Relaxed surfaces of SbFeMn2Rh4 (I41/amd)

Miller indices refer to the conventional cell with roughly a = 6.2 Å, c = 12.3 Å. A slab's termination, or an adsorbate's site, needn't be the most stable one. Unless it was free, the lattice is the bulk crystal's, which may come from another functional.

A (110) slab (6 Fe, 12 Mn, 24 Rh and 6 Sb atoms, net moment 84.9 μB), relaxed in r2SCAN:
48
Lattice="7.5567 0 0 -2.5307 7.1203 0 0 0 25.3072" pbc="T T F"
Sb 2.513 3.56 7.027
Mn 5.085 1.772 7.107
Mn -0.059 5.349 7.107
Fe 0 0 7.3
Rh 2.398 0.891 7.364
Rh -0.009 2.612 7.398
Rh 5.035 4.508 7.398
Rh 2.628 6.229 7.364
Sb 3.778 0 9.358
Rh 6.295 0.931 9.398
Mn 1.246 1.806 9.43
Rh 3.785 2.701 9.431
Fe -1.265 3.56 9.352
Rh 1.241 4.42 9.431
Mn 3.78 5.314 9.43
Rh -1.269 6.189 9.398
Fe 2.513 3.56 11.536
Sb 0 0 11.552
Rh 2.541 0.908 11.607
Mn 5.013 1.799 11.562
Rh 0.013 2.695 11.563
Rh 5.013 4.425 11.563
Mn 0.013 5.321 11.562
Rh 2.485 6.213 11.607
Rh 6.278 0.865 13.744
Mn 1.278 1.761 13.746
Rh 3.75 2.652 13.7
Rh 1.276 4.468 13.7
Mn 3.748 5.359 13.746
Rh -1.252 6.255 13.744
Fe 3.778 0 13.771
Sb -1.265 3.56 13.756
Rh 2.507 0.859 15.877
Mn 5.045 1.754 15.877
Rh -0.004 2.629 15.909
Sb 2.513 3.56 15.949
Rh 5.03 4.491 15.909
Mn -0.019 5.366 15.877
Rh 2.519 6.261 15.877
Fe 0 0 15.956
Rh 6.3 0.948 17.909
Rh 3.894 2.669 17.943
Rh 1.132 4.451 17.943
Rh -1.274 6.172 17.909
Fe -1.265 3.56 18.007
Mn 1.206 1.788 18.2
Mn 3.82 5.332 18.2
Sb 3.778 0 18.28

A (102) slab (10 Fe, 20 Mn, 40 Rh and 10 Sb atoms, net moment 140.6 μB), relaxed in r2SCAN:
80
Lattice="6.1628 0 0 0 17.4463 0 0 0 23.136" pbc="T T F"
Sb 3.081 2.148 7.037
Sb 3.081 6.579 7.025
Mn 0 10.929 7.035
Mn 0 6.533 7.142
Mn 0 15.292 7.089
Mn 0 2.182 7.169
Fe 3.081 10.959 7.305
Fe 3.081 15.266 7.318
Rh 1.574 4.368 7.404
Rh 4.588 4.368 7.404
Rh 1.625 8.811 7.358
Rh 4.538 8.811 7.358
Rh 1.619 13.107 7.352
Rh 4.544 13.107 7.352
Rh 1.571 17.403 7.397
Rh 4.592 17.403 7.397
Fe 0 0.012 9.352
Mn 3.081 0.013 9.416
Rh 1.503 2.197 9.387
Rh 4.66 2.197 9.387
Fe 0 4.37 9.365
Mn 3.081 4.374 9.445
Rh 1.558 6.509 9.425
Rh 4.604 6.509 9.425
Sb 0 8.716 9.365
Mn 3.081 8.731 9.444
Rh 1.568 10.911 9.425
Rh 4.594 10.911 9.425
Sb 0 13.095 9.364
Mn 3.081 13.087 9.414
Rh 1.518 15.315 9.394
Rh 4.644 15.315 9.394
Mn 0 2.177 11.53
Mn 0 6.537 11.534
Rh 1.489 0.011 11.568
Rh 4.674 0.011 11.568
Sb 3.081 2.187 11.56
Rh 1.53 4.4 11.556
Rh 4.633 4.4 11.556
Fe 3.081 6.548 11.561
Rh 1.569 8.735 11.568
Rh 4.593 8.735 11.568
Mn 0 10.932 11.602
Fe 3.081 10.921 11.575
Rh 1.53 13.069 11.58
Rh 4.633 13.069 11.58
Mn 0 15.292 11.606
Sb 3.081 15.282 11.576
Mn 3.081 0.01 13.72
Rh 1.518 2.154 13.742
Rh 4.644 2.154 13.742
Mn 3.081 4.383 13.722
Rh 1.568 6.559 13.711
Rh 4.594 6.559 13.711
Mn 3.081 8.738 13.692
Rh 1.558 10.96 13.711
Rh 4.604 10.96 13.711
Mn 3.081 13.095 13.691
Rh 1.503 15.272 13.749
Rh 4.66 15.272 13.749
Fe 0 0.011 13.784
Sb 0 4.374 13.772
Sb 0 8.753 13.771
Fe 0 13.099 13.771
Rh 1.571 0.066 15.739
Rh 4.592 0.066 15.739
Rh 1.574 13.101 15.732
Rh 4.588 13.101 15.732
Fe 3.081 2.204 15.818
Rh 1.619 4.362 15.784
Rh 4.544 4.362 15.784
Fe 3.081 6.51 15.831
Rh 1.625 8.659 15.778
Rh 4.538 8.659 15.778
Mn 0 2.177 16.047
Mn 0 10.936 15.994
Mn 0 15.287 15.967
Mn 0 6.54 16.101
Sb 3.081 10.89 16.111
Sb 3.081 15.322 16.099

A (101) slab (8 Fe, 16 Mn, 32 Rh and 8 Sb atoms, net moment 113.8 μB), relaxed in r2SCAN:
64
Lattice="6.1628 0 0 0 13.7998 0 0 0 25.3682" pbc="T T F"
Rh 1.617 11.751 7.471
Rh 4.546 11.751 7.471
Sb 3.081 2.704 7.737
Sb 0 9.651 7.744
Mn 0 2.699 7.899
Mn 3.081 9.646 7.89
Rh 1.56 0.733 8.687
Rh 4.603 0.733 8.687
Rh 1.484 7.637 8.752
Rh 4.679 7.637 8.752
Mn 3.081 5.562 9.026
Mn 0 12.501 9.243
Fe 0 5.572 9.291
Fe 3.081 12.466 9.294
Rh 1.505 3.502 9.889
Rh 4.657 3.502 9.889
Rh 1.572 10.384 9.966
Rh 4.591 10.384 9.966
Fe 0 1.39 10.568
Mn 3.081 1.406 10.606
Fe 3.081 8.291 10.586
Mn 0 8.302 10.666
Rh 1.562 6.227 11.276
Rh 4.601 6.227 11.276
Rh 1.533 13.158 11.315
Rh 4.63 13.158 11.315
Mn 0 4.131 11.962
Sb 3.081 4.142 11.982
Sb 0 11.048 11.987
Mn 3.081 11.03 11.98
Rh 1.489 2.082 12.669
Rh 4.674 2.082 12.669
Rh 1.593 8.976 12.699
Rh 4.57 8.976 12.699
Mn 0 0.027 13.388
Sb 3.081 0.009 13.381
Sb 0 6.915 13.386
Mn 3.081 6.926 13.406
Rh 1.519 4.83 14.092
Rh 4.643 4.83 14.092
Rh 1.549 11.699 14.054
Rh 4.614 11.699 14.054
Mn 3.081 2.755 14.702
Fe 0 2.766 14.782
Mn 0 9.652 14.762
Fe 3.081 9.667 14.8
Rh 1.509 0.673 15.402
Rh 4.653 0.673 15.402
Rh 1.576 7.556 15.48
Rh 4.587 7.556 15.48
Fe 3.081 5.486 16.078
Fe 0 12.391 16.074
Mn 3.081 12.356 16.125
Mn 0 5.495 16.343
Rh 1.597 3.42 16.616
Rh 4.566 3.42 16.616
Rh 1.522 10.324 16.681
Rh 4.641 10.324 16.681
Mn 0 1.411 17.478
Mn 3.081 8.358 17.469
Sb 3.081 1.406 17.625
Sb 0 8.353 17.631
Rh 1.465 13.106 17.897
Rh 4.698 13.106 17.897

A (103) slab (12 Fe, 24 Mn, 48 Rh and 12 Sb atoms, net moment 169.8 μB), relaxed in r2SCAN:
96
Lattice="6.1628 0 0 0 22.2323 0 0 0 24.608" pbc="T T F"
Rh 1.454 6.683 7.337
Rh 4.709 6.683 7.337
Mn 3.081 8.673 7.533
Mn 0 19.819 7.585
Fe 0 8.61 7.772
Fe 3.081 19.846 7.783
Sb 3.081 1.728 8.245
Rh 1.516 10.643 8.246
Rh 4.647 10.643 8.246
Rh 1.57 21.76 8.229
Rh 4.593 21.76 8.229
Sb 0 12.814 8.298
Mn 0 1.705 8.379
Mn 3.081 12.812 8.443
Rh 1.533 3.767 9.035
Rh 4.63 3.767 9.035
Rh 1.515 14.865 9.083
Rh 4.647 14.865 9.083
Sb 0 17.045 9.14
Sb 3.081 5.922 9.204
Mn 3.081 17.026 9.164
Mn 0 5.927 9.274
Rh 1.516 19.21 9.687
Rh 4.647 19.21 9.687
Rh 1.576 8.15 9.784
Rh 4.587 8.15 9.784
Mn 0 10.251 10.227
Fe 3.081 10.265 10.172
Fe 0 21.392 10.155
Mn 3.081 21.362 10.215
Rh 1.503 1.297 10.588
Rh 4.66 1.297 10.588
Rh 1.579 12.4 10.639
Rh 4.584 12.4 10.639
Fe 0 3.421 11.017
Fe 3.081 14.531 11.044
Mn 3.081 3.419 11.066
Mn 0 14.528 11.115
Rh 1.528 16.662 11.416
Rh 4.635 16.662 11.416
Rh 1.554 5.538 11.46
Rh 4.609 5.538 11.46
Sb 3.081 18.816 11.84
Sb 0 7.69 11.89
Mn 3.081 7.698 11.924
Mn 0 18.819 11.865
Rh 1.593 9.845 12.321
Rh 4.57 9.845 12.321
Rh 1.488 20.959 12.287
Rh 4.675 20.959 12.287
Mn 0 0.873 12.684
Sb 3.081 0.881 12.718
Mn 3.081 11.985 12.743
Sb 0 11.988 12.768
Rh 1.527 3.034 13.148
Rh 4.635 3.034 13.148
Rh 1.553 14.142 13.192
Rh 4.61 14.142 13.192
Mn 0 5.153 13.542
Mn 3.081 16.276 13.493
Fe 3.081 5.151 13.591
Fe 0 16.273 13.564
Rh 1.579 7.275 14.02
Rh 4.584 7.275 14.02
Rh 1.503 18.404 13.969
Rh 4.66 18.404 13.969
Mn 0 9.442 14.393
Fe 0 20.539 14.436
Mn 3.081 20.553 14.381
Fe 3.081 9.412 14.453
Rh 1.506 0.422 14.824
Rh 4.657 0.422 14.824
Rh 1.565 11.594 14.921
Rh 4.597 11.594 14.921
Mn 3.081 2.645 15.334
Sb 0 2.65 15.404
Mn 0 13.778 15.444
Sb 3.081 13.759 15.468
Rh 1.566 15.938 15.525
Rh 4.597 15.938 15.525
Rh 1.549 4.805 15.573
Rh 4.614 4.805 15.573
Mn 3.081 6.867 16.229
Mn 0 17.992 16.165
Sb 3.081 17.99 16.31
Sb 0 6.844 16.363
Rh 1.511 9.044 16.379
Rh 4.651 9.044 16.379
Rh 1.565 20.161 16.362
Rh 4.598 20.161 16.362
Fe 0 10.958 16.825
Fe 3.081 22.194 16.836
Mn 3.081 10.985 17.023
Mn 0 22.131 17.075
Rh 1.628 1.889 17.271
Rh 4.535 1.889 17.271
